Relaxed surfaces of Mg2Nb3Y2B12 (R-3m)

Miller indices refer to the conventional cell with roughly a = 3.1 Å, c = 71.8 Å. A slab's termination, or an adsorbate's site, needn't be the most stable one. Unless it was free, the lattice is the bulk crystal's, which may come from another functional.

A (0001) slab (12 B, 2 Mg, 3 Nb and 2 Y atoms), relaxed in RPBE:
19
Lattice="3.1423 0 0 -1.5712 2.7213 0 0 0 36.9652" pbc="T T F"
Mg 0 0 7.612
B 1.571 0.907 9.454
B 0 1.814 9.454
Nb 0 0 11.145
B 1.571 0.907 12.821
B 0 1.814 12.821
Y 0 0 14.812
B 1.571 0.907 16.804
B 0 1.814 16.804
Nb 0 0 18.483
B 1.571 0.907 20.161
B 0 1.814 20.161
Y 0 0 22.153
B 1.571 0.907 24.144
B 0 1.814 24.144
Nb 0 0 25.82
B 1.571 0.907 27.511
B 0 1.814 27.511
Mg 0 0 29.353

A (0001) slab with H added as an adsorbate (36 B, 1 H, 6 Mg, 9 Nb and 6 Y atoms), relaxed in RPBE with the first 48 atoms held:
58
Lattice="0 5.4426 0 -4.7135 2.7213 0 0 0 36.9652" pbc="T T F"
Mg 0 0 6.362
Mg -1.571 2.721 6.362
Mg -3.142 5.443 6.362
B -1.571 0.907 8.204
B -3.142 1.814 8.204
B 0 1.814 8.204
B -3.142 3.628 8.204
B 0 3.628 8.204
B -1.571 4.536 8.204
Nb 0 0 9.895
Nb -1.571 2.721 9.895
Nb -3.142 5.443 9.895
B -1.571 0.907 11.571
B -3.142 1.814 11.571
B 0 1.814 11.571
B -3.142 3.628 11.571
B 0 3.628 11.571
B -1.571 4.536 11.571
Y 0 0 13.562
Y -1.571 2.721 13.562
Y -3.142 5.443 13.562
B -1.571 0.907 15.554
B -3.142 1.814 15.554
B 0 1.814 15.554
B -3.142 3.628 15.554
B 0 3.628 15.554
B -1.571 4.536 15.554
Nb 0 0 17.233
Nb -1.571 2.721 17.233
Nb -3.142 5.443 17.233
B -1.571 0.907 18.911
B -3.142 1.814 18.911
B 0 1.814 18.911
B -3.142 3.628 18.911
B 0 3.628 18.911
B -1.571 4.536 18.911
Y 0 0 20.903
Y -1.571 2.721 20.903
Y -3.142 5.443 20.903
B -1.571 0.907 22.894
B -3.142 1.814 22.894
B 0 1.814 22.894
B -3.142 3.628 22.894
B 0 3.628 22.894
B -1.571 4.536 22.894
Nb 0 0 24.57
Nb -1.571 2.721 24.57
Nb -3.142 5.443 24.57
B -1.571 4.536 26.239
B -3.142 1.814 26.25
B 0 1.814 26.25
B -3.137 3.632 26.263
B -0.006 3.632 26.263
B -1.571 6.343 26.263
Mg -1.571 2.765 28.114
Mg -3.104 5.421 28.114
Mg -0.038 5.421 28.114
H -1.571 4.536 29.109

A (0001) slab with H added as an adsorbate (36 B, 1 H, 6 Mg, 9 Nb and 6 Y atoms), relaxed in RPBE with the first 48 atoms held:
58
Lattice="0 5.4426 0 -4.7135 2.7213 0 0 0 36.9652" pbc="T T F"
Mg 0 0 6.362
Mg -1.571 2.721 6.362
Mg -3.142 5.443 6.362
B -1.571 0.907 8.204
B -3.142 1.814 8.204
B 0 1.814 8.204
B -3.142 3.628 8.204
B 0 3.628 8.204
B -1.571 4.536 8.204
Nb 0 0 9.895
Nb -1.571 2.721 9.895
Nb -3.142 5.443 9.895
B -1.571 0.907 11.571
B -3.142 1.814 11.571
B 0 1.814 11.571
B -3.142 3.628 11.571
B 0 3.628 11.571
B -1.571 4.536 11.571
Y 0 0 13.562
Y -1.571 2.721 13.562
Y -3.142 5.443 13.562
B -1.571 0.907 15.554
B -3.142 1.814 15.554
B 0 1.814 15.554
B -3.142 3.628 15.554
B 0 3.628 15.554
B -1.571 4.536 15.554
Nb 0 0 17.233
Nb -1.571 2.721 17.233
Nb -3.142 5.443 17.233
B -1.571 0.907 18.911
B -3.142 1.814 18.911
B 0 1.814 18.911
B -3.142 3.628 18.911
B 0 3.628 18.911
B -1.571 4.536 18.911
Y 0 0 20.903
Y -1.571 2.721 20.903
Y -3.142 5.443 20.903
B -1.571 0.907 22.894
B -3.142 1.814 22.894
B 0 1.814 22.894
B -3.142 3.628 22.894
B 0 3.628 22.894
B -1.571 4.536 22.894
Nb 0 0 24.57
Nb -1.571 2.721 24.57
Nb -3.142 5.443 24.57
B -0.001 1.821 26.257
B -3.136 3.631 26.257
B -0.005 3.631 26.25
B -1.566 4.533 26.25
B -1.57 6.343 26.257
B -3.149 7.255 26.257
Mg -1.563 2.736 28.096
Mg -3.142 5.443 28.084
Mg -0.008 5.428 28.096
H -0.786 4.082 29.228

A (0001) slab with CH3 added as an adsorbate (36 B, 1 C, 3 H, 6 Mg, 9 Nb and 6 Y atoms), relaxed in RPBE with the first 48 atoms held:
61
Lattice="0 5.4426 0 -4.7135 2.7213 0 0 0 36.9652" pbc="T T F"
Mg 0 0 6.362
Mg -1.571 2.721 6.362
Mg -3.142 5.443 6.362
B -1.571 0.907 8.204
B -3.142 1.814 8.204
B 0 1.814 8.204
B -3.142 3.628 8.204
B 0 3.628 8.204
B -1.571 4.536 8.204
Nb 0 0 9.895
Nb -1.571 2.721 9.895
Nb -3.142 5.443 9.895
B -1.571 0.907 11.571
B -3.142 1.814 11.571
B 0 1.814 11.571
B -3.142 3.628 11.571
B 0 3.628 11.571
B -1.571 4.536 11.571
Y 0 0 13.562
Y -1.571 2.721 13.562
Y -3.142 5.443 13.562
B -1.571 0.907 15.554
B -3.142 1.814 15.554
B 0 1.814 15.554
B -3.142 3.628 15.554
B 0 3.628 15.554
B -1.571 4.536 15.554
Nb 0 0 17.233
Nb -1.571 2.721 17.233
Nb -3.142 5.443 17.233
B -1.571 0.907 18.911
B -3.142 1.814 18.911
B 0 1.814 18.911
B -3.142 3.628 18.911
B 0 3.628 18.911
B -1.571 4.536 18.911
Y 0 0 20.903
Y -1.571 2.721 20.903
Y -3.142 5.443 20.903
B -1.571 0.907 22.894
B -3.142 1.814 22.894
B 0 1.814 22.894
B -3.142 3.628 22.894
B 0 3.628 22.894
B -1.571 4.536 22.894
Nb 0 0 24.57
Nb -1.571 2.721 24.57
Nb -3.142 5.443 24.57
B -3.142 1.814 26.247
B 0 1.814 26.247
B -3.137 3.631 26.262
B -0.005 3.631 26.262
B -1.571 4.535 26.254
B -1.571 6.344 26.262
Mg -1.57 2.785 28.084
Mg -3.086 5.41 28.085
Mg -0.055 5.41 28.084
C -1.564 4.531 29.872
H -1.564 3.529 30.344
H -2.433 5.033 30.343
H -0.695 5.033 30.344

A (0001) slab with CH3 added as an adsorbate (36 B, 1 C, 3 H, 6 Mg, 9 Nb and 6 Y atoms), relaxed in RPBE with the first 48 atoms held:
61
Lattice="0 5.4426 0 -4.7135 2.7213 0 0 0 36.9652" pbc="T T F"
Mg 0 0 6.362
Mg -1.571 2.721 6.362
Mg -3.142 5.443 6.362
B -1.571 0.907 8.204
B -3.142 1.814 8.204
B 0 1.814 8.204
B -3.142 3.628 8.204
B 0 3.628 8.204
B -1.571 4.536 8.204
Nb 0 0 9.895
Nb -1.571 2.721 9.895
Nb -3.142 5.443 9.895
B -1.571 0.907 11.571
B -3.142 1.814 11.571
B 0 1.814 11.571
B -3.142 3.628 11.571
B 0 3.628 11.571
B -1.571 4.536 11.571
Y 0 0 13.562
Y -1.571 2.721 13.562
Y -3.142 5.443 13.562
B -1.571 0.907 15.554
B -3.142 1.814 15.554
B 0 1.814 15.554
B -3.142 3.628 15.554
B 0 3.628 15.554
B -1.571 4.536 15.554
Nb 0 0 17.233
Nb -1.571 2.721 17.233
Nb -3.142 5.443 17.233
B -1.571 0.907 18.911
B -3.142 1.814 18.911
B 0 1.814 18.911
B -3.142 3.628 18.911
B 0 3.628 18.911
B -1.571 4.536 18.911
Y 0 0 20.903
Y -1.571 2.721 20.903
Y -3.142 5.443 20.903
B -1.571 0.907 22.894
B -3.142 1.814 22.894
B 0 1.814 22.894
B -3.142 3.628 22.894
B 0 3.628 22.894
B -1.571 4.536 22.894
Nb 0 0 24.57
Nb -1.571 2.721 24.57
Nb -3.142 5.443 24.57
B -0.004 1.816 26.261
B -3.139 3.626 26.261
B -0.01 3.632 26.258
B -1.563 4.529 26.258
B -1.567 6.346 26.251
B -3.148 7.259 26.251
Mg -3.137 5.452 28.015
Mg -1.547 2.763 28.104
Mg -0.041 5.372 28.101
C -0.811 4.038 29.944
H -0.287 3.173 30.392
H -1.822 4.059 30.392
H -0.305 4.914 30.399

A (0001) slab with CH3 added as an adsorbate (36 B, 1 C, 3 H, 6 Mg, 9 Nb and 6 Y atoms), relaxed in RPBE with the first 48 atoms held:
61
Lattice="0 5.4426 0 -4.7135 2.7213 0 0 0 36.9652" pbc="T T F"
Mg 0 0 6.362
Mg -1.571 2.721 6.362
Mg -3.142 5.443 6.362
B -1.571 0.907 8.204
B -3.142 1.814 8.204
B 0 1.814 8.204
B -3.142 3.628 8.204
B 0 3.628 8.204
B -1.571 4.536 8.204
Nb 0 0 9.895
Nb -1.571 2.721 9.895
Nb -3.142 5.443 9.895
B -1.571 0.907 11.571
B -3.142 1.814 11.571
B 0 1.814 11.571
B -3.142 3.628 11.571
B 0 3.628 11.571
B -1.571 4.536 11.571
Y 0 0 13.562
Y -1.571 2.721 13.562
Y -3.142 5.443 13.562
B -1.571 0.907 15.554
B -3.142 1.814 15.554
B 0 1.814 15.554
B -3.142 3.628 15.554
B 0 3.628 15.554
B -1.571 4.536 15.554
Nb 0 0 17.233
Nb -1.571 2.721 17.233
Nb -3.142 5.443 17.233
B -1.571 0.907 18.911
B -3.142 1.814 18.911
B 0 1.814 18.911
B -3.142 3.628 18.911
B 0 3.628 18.911
B -1.571 4.536 18.911
Y 0 0 20.903
Y -1.571 2.721 20.903
Y -3.142 5.443 20.903
B -1.571 0.907 22.894
B -3.142 1.814 22.894
B 0 1.814 22.894
B -3.142 3.628 22.894
B 0 3.628 22.894
B -1.571 4.536 22.894
Nb 0 0 24.57
Nb -1.571 2.721 24.57
Nb -3.142 5.443 24.57
B -1.564 0.903 26.257
B -3.15 1.819 26.259
B 0 1.805 26.259
B -3.15 3.624 26.257
B 0 3.637 26.257
B -1.563 4.54 26.259
Mg -1.571 2.721 28.023
Mg -3.142 5.443 28.023
Mg 0 0 28.056
C 0 0 30.252
H -0.891 0.515 30.641
H -3.822 3.236 30.641
H 0 4.413 30.641
